Relaxed structures from a DFT study of the aqueous half-reaction [Sn(C6H4O2)(OH)2(H2O)2] + 2 e⁻ ⇌ [Sn(C6H4O2)(OH)2]²⁻ + 2 H2O; ligand, in any protonation state: catecholate

They can include metastable forms and fragments. Learned potentials proposed many of the starting structures.

A dissolved species (6 C, 6 H, 4 O and 1 Sn atoms, charge -2, singlet), relaxed in B3LYP-D4 in a continuum of water:
17
pbc="F F F"
Sn 2.858 -0.582 -0.636
O 0.79 -1.288 -0.682
C -0.197 -0.406 -0.457
C -1.537 -0.807 -0.36
C -2.563 0.125 -0.121
C -2.245 1.477 0.026
C -0.907 1.897 -0.068
C 0.138 0.985 -0.312
O 1.411 1.344 -0.422
H -1.771 -1.87 -0.476
H -3.6 -0.214 -0.051
H -3.032 2.213 0.212
H -0.653 2.956 0.045
O 2.88 -0.423 1.506
O 3.277 -2.733 -0.284
H 2.503 0.441 1.733
H 2.648 -3.115 0.347

A dissolved species (6 C, 6 H, 4 O and 1 Sn atoms, charge -2, singlet), relaxed in B3LYP-D4 in a continuum of water:
17
pbc="F F F"
Sn -0.239 -1.492 -2.477
O -0.055 -1.567 -0.305
C 0.259 -0.442 0.358
C 0.307 -0.4 1.758
C 0.63 0.785 2.443
C 0.909 1.945 1.719
C 0.867 1.922 0.315
C 0.552 0.748 -0.396
O 0.518 0.682 -1.721
H 0.083 -1.317 2.313
H 0.661 0.79 3.537
H 1.161 2.875 2.238
H 1.086 2.829 -0.259
O -1.479 -3.307 -2.103
O -2.137 -0.499 -2.411
H -1.952 0.446 -2.302
H -1.17 -3.998 -2.708

A dissolved species (6 C, 6 H, 4 O and 1 Sn atoms, charge -2, singlet), relaxed in B3LYP-D4 in a continuum of water:
17
pbc="F F F"
Sn 1.181 -2.054 1.698
O 0.081 -1.975 -0.421
C -0.087 -0.728 -0.845
C -0.806 -0.395 -2.009
C -0.946 0.938 -2.43
C -0.367 1.968 -1.686
C 0.351 1.662 -0.516
C 0.5 0.338 -0.08
O 1.177 0.03 1.037
H -1.255 -1.207 -2.59
H -1.507 1.163 -3.342
H -0.468 3.01 -2.004
H 0.808 2.459 0.079
O -0.86 -1.965 2.369
O 1.744 -1.103 3.647
H 1.306 -0.244 3.758
H -0.853 -1.896 3.336

A dissolved species (6 C, 6 H, 4 O and 1 Sn atoms, charge -2, singlet), relaxed in B3LYP-D4 in a continuum of water:
17
pbc="F F F"
Sn -0.056 -1.385 -2.467
O 0.043 -1.484 -0.292
C 0.306 -0.354 0.384
C 0.281 -0.306 1.785
C 0.553 0.886 2.479
C 0.853 2.047 1.764
C 0.883 2.018 0.36
C 0.619 0.836 -0.359
O 0.65 0.763 -1.684
H 0.043 -1.224 2.332
H 0.528 0.896 3.572
H 1.067 2.982 2.291
H 1.12 2.925 -0.206
O -1.227 -3.273 -2.104
O -1.961 -0.394 -2.442
H -2.643 -1.073 -2.556
H -1.058 -3.858 -2.857

A dissolved species with 12 outer waters (6 C, 30 H, 16 O and 1 Sn atoms, charge -2, singlet), relaxed in B3LYP-D4 in a continuum of water:
53
pbc="F F F"
Sn 0.42 0.174 -1.047
O 0.506 -0.814 0.928
C 0.98 -0.125 1.993
C 1.201 -0.747 3.228
C 1.683 -0.016 4.325
C 1.947 1.348 4.188
C 1.732 1.983 2.955
C 1.253 1.268 1.845
O 1.036 1.832 0.654
H 0.99 -1.815 3.323
H 1.85 -0.52 5.281
H 2.323 1.927 5.037
H 1.935 3.051 2.836
O -0.773 -1.613 -1.615
O -1.52 1.043 -0.795
H -1.431 1.934 -0.403
H -0.158 -2.36 -1.755
O -3.033 -2.419 -0.489
H -3.508 -1.559 -0.42
H -2.173 -2.162 -0.941
O -0.149 -4.615 2.17
H -0.751 -3.829 2.064
H -0.572 -5.327 1.668
O -2.031 -1.34 -3.915
H -1.546 -1.466 -3.037
H -2.847 -1.854 -3.825
O -1.579 -2.335 1.849
H -2.186 -2.426 1.074
H -0.845 -1.768 1.5
O 1.138 -3.81 -1.901
H 1.431 -3.62 -0.971
H 1.868 -3.505 -2.46
O 0.528 5.153 -1.41
H 1.32 4.602 -1.173
H 0.299 4.885 -2.312
O 2.604 3.58 -0.586
H 2.067 2.924 -0.056
H 2.917 3.061 -1.357
O 3.304 1.887 -2.762
H 3.027 2.263 -3.613
H 2.61 1.236 -2.55
O -2.458 1.378 -3.348
H -2.125 1.326 -2.416
H -2.374 0.449 -3.657
O -3.971 0.194 -0.257
H -4.508 0.494 -1.005
H -3.045 0.529 -0.456
O -0.928 3.631 0.505
H -0.173 2.998 0.656
H -0.568 4.237 -0.177
O 1.767 -3.214 0.674
H 1.179 -3.802 1.2
H 1.336 -2.325 0.759
